Relaxed structures: R-3 Y6WO12(11-20) on R-3 In6WO12(11-20)

1 cell of Y6WO12(11-20) on 1 of In6WO12(11-20), with [1-10-1] along [1-10-1]; the film is strained by −2.5% and −3.7% in the plane and +2.9% along its normal. The learned potential PET-MAD placed the film on the substrate, for up to three pairs of terminations. DFT then relaxed up to 6 Å on each side of the interface, with the rest of the substrate held and the rest of the film rigid, and the same atoms of each slab alone.

The interface (24 In, 96 O, 8 W and 24 Y atoms), relaxed in r2SCAN+rVV10:
152
Lattice="6.2417 0 0 -1.9654 7.8605 0 0 0 51.84" pbc="T T F"
O 1.068 6.941 6.775
In 3.829 1.021 7.057
O 4.795 2.816 7.197
O 1.911 1.536 7.526
O 4.51 5.465 7.616
In -0.828 7.38 7.622
In 2.416 5.689 7.93
O 3.371 7.827 7.921
O 0.695 4.392 8.042
W -0.941 3.903 8.595
O 3.308 3.826 9.222
In 1.919 2.172 9.544
O 1.117 0.064 9.693
O -0.354 2.429 9.652
O 2.121 6.324 9.885
In 5.322 0.311 10.151
O -0.801 4.948 10.296
O 3.442 0.974 10.668
In 0.295 6.832 10.98
In 3.08 4.923 11.179
O 1.833 3.044 11.464
O 3.911 6.852 11.868
In -0.04 3.641 12.12
O 1.151 5.54 12.334
O 5.603 1.555 12.528
In 3.324 1.811 12.604
O 4.17 3.898 12.617
O 1.794 0.231 12.807
W 0 0 13.467
O 2.483 7.63 14.127
O 0.107 3.962 14.318
In 0.952 6.05 14.331
O -1.326 6.306 14.406
O 3.125 2.32 14.601
In 4.316 4.219 14.815
O 0.365 1.008 15.066
O 2.445 4.836 15.451
In 1.274 2.926 15.678
In 3.985 1.004 16.004
O 0.849 6.955 16.232
O 4.894 2.922 16.616
In -1.023 7.571 16.868
O 2.134 1.61 17.082
O 4.62 5.485 17.276
In 2.341 5.741 17.352
O 3.187 7.828 17.365
O 0.811 4.161 17.555
W -0.983 3.93 18.215
O 3.465 3.699 18.876
O 1.09 0.032 19.066
In 1.935 2.119 19.079
O -0.344 2.376 19.154
O 2.143 6.25 19.349
In 5.299 0.289 19.563
O -0.594 4.937 19.799
O 3.418 0.892 20.192
In 0.277 6.854 20.438
In 2.991 4.941 20.747
O 1.836 3.035 20.968
O 3.971 6.832 21.347
In -0.036 3.636 21.606
O 1.132 5.534 21.843
O 5.591 1.55 22.001
In 3.335 1.834 22.061
O 4.192 3.932 22.088
O 1.771 0.271 22.325
W 4.274 7.848 22.949
O 2.483 7.55 23.515
O 0.09 3.939 23.841
In 0.988 5.976 23.869
O 3.128 2.346 24.021
O -1.31 6.348 23.985
In 4.309 4.205 24.294
O 0.189 1.047 24.587
O 2.463 4.766 24.972
In 1.322 2.903 25.149
Y 4.108 0.956 25.48
O 0.971 6.874 25.741
O 4.895 2.959 26.252
Y -0.986 7.582 26.401
O 2.188 1.622 26.523
O 4.727 5.485 26.898
Y 2.417 5.667 27.067
O 3.156 7.813 27.092
O 0.826 4.051 27.278
W 5.258 3.931 27.844
O 3.404 3.812 28.387
O 1.127 0.076 28.599
Y 1.901 2.17 28.679
O -0.422 2.453 28.935
O 2.068 6.298 29.109
Y 5.271 0.293 29.322
O -0.79 4.949 29.522
O 3.331 0.942 29.967
Y 0.203 6.904 30.221
Y 3.094 4.909 30.491
O 1.933 3.014 30.726
O 4.098 6.853 31.21
Y -0.007 3.667 31.393
O 1.218 5.52 31.598
O 5.69 1.502 31.777
Y 3.358 1.814 32.017
O 4.151 3.905 32.09
O 1.833 0.177 32.349
W 0.005 0.017 32.857
O 2.453 7.714 33.365
O 0.134 3.988 33.625
Y 0.926 6.079 33.697
O -1.405 6.39 33.936
O 3.067 2.373 34.116
Y 4.292 4.227 34.322
O 0.188 1.04 34.504
O 2.351 4.871 34.986
Y 1.195 2.979 35.232
Y 4.073 0.984 35.492
O 0.951 6.953 35.737
O 5.081 2.922 36.219
Y -0.989 7.597 36.402
O 2.201 1.59 36.608
O 4.707 5.433 36.786
Y 2.376 5.745 37.027
O 3.169 7.835 37.099
O 0.85 4.108 37.359
W -0.978 3.947 37.867
O 3.435 3.784 38.374
O 1.116 0.058 38.634
Y 1.909 2.149 38.706
O -0.423 2.459 38.946
O 2.084 6.303 39.126
Y 5.274 0.297 39.331
O -0.795 4.97 39.513
O 3.323 0.948 39.998
Y 0.177 6.923 40.258
Y 3.093 4.943 40.466
O 1.935 3.03 40.754
O 4.153 6.86 41.147
Y -0.013 3.643 41.361
O 5.668 1.503 41.673
O 1.2 5.49 41.683
O 4.136 3.893 42.046
Y 3.379 1.746 42.074
O 1.873 0.137 42.31
W -0.015 0.091 42.881
O 2.485 7.653 43.236
Y 0.861 6.195 43.664
O 0.007 4.03 43.753
O -1.376 6.468 43.935
Y 4.092 4.42 44.087
O 3.104 2.46 44.221
O 0.301 1.236 44.25
Y 1.313 3.02 45.048
O 2.176 5.019 45.052

The strained slab of R-3 Y6WO12(11-20) alone (48 O, 4 W and 24 Y atoms), relaxed in r2SCAN+rVV10:
76
Lattice="6.2417 0 0 -1.9654 7.8605 0 0 0 33.6" pbc="T T F"
Y 3.959 0.95 7.119
O 1.117 6.812 7.097
O 2.168 1.504 7.942
O 4.954 2.727 7.91
Y -0.793 7.402 8.083
O 4.664 5.364 8.22
O 3.291 7.795 8.416
Y 2.434 5.627 8.496
O 0.801 4.18 8.909
W 5.27 3.875 9.288
O 3.378 3.834 9.847
O 1.12 0.075 10.116
Y 1.875 2.22 10.09
O -0.411 2.461 10.484
O 2.078 6.337 10.473
Y 5.265 0.32 10.803
O -0.856 4.973 11.007
O 3.32 0.945 11.397
Y 0.196 6.891 11.703
Y 3.107 4.907 11.909
O 1.933 3.02 12.162
O 4.089 6.859 12.648
Y -0.016 3.674 12.831
O 1.209 5.527 13.036
O 5.68 1.509 13.215
Y 3.349 1.821 13.455
O 4.142 3.912 13.528
O 1.824 0.184 13.788
W -0.005 0.023 14.295
O 2.443 7.721 14.803
O 0.124 3.995 15.063
Y 0.917 6.086 15.135
O -1.415 6.396 15.374
O 3.057 2.38 15.554
Y 4.282 4.234 15.76
O 0.178 1.047 15.942
O 2.341 4.878 16.424
Y 1.186 2.986 16.67
Y 4.063 0.991 16.93
O 0.941 6.959 17.175
O 5.071 2.929 17.657
Y -0.999 7.604 17.84
O 2.192 1.596 18.046
O 4.698 5.44 18.224
Y 2.366 5.751 18.465
O 3.159 7.842 18.537
O 0.841 4.114 18.797
W -0.988 3.954 19.305
O 3.426 3.791 19.812
O 1.107 0.064 20.072
Y 1.9 2.156 20.144
O -0.432 2.466 20.384
O 2.074 6.31 20.564
Y 5.265 0.303 20.77
O -0.804 4.977 20.951
O 3.314 0.955 21.436
Y 0.168 6.93 21.697
Y 3.083 4.95 21.904
O 1.925 3.037 22.192
O 4.144 6.867 22.585
Y -0.023 3.649 22.799
O 5.659 1.51 23.111
O 1.191 5.496 23.121
Y 3.369 1.753 23.512
O 4.127 3.899 23.484
O 1.864 0.143 23.748
W -0.025 0.097 24.319
O 2.475 7.66 24.674
Y 0.851 6.202 25.102
O -0.002 4.037 25.191
O -1.385 6.474 25.373
Y 4.083 4.427 25.525
O 0.291 1.243 25.688
O 3.095 2.467 25.659
Y 1.303 3.026 26.486
O 2.166 5.025 26.491
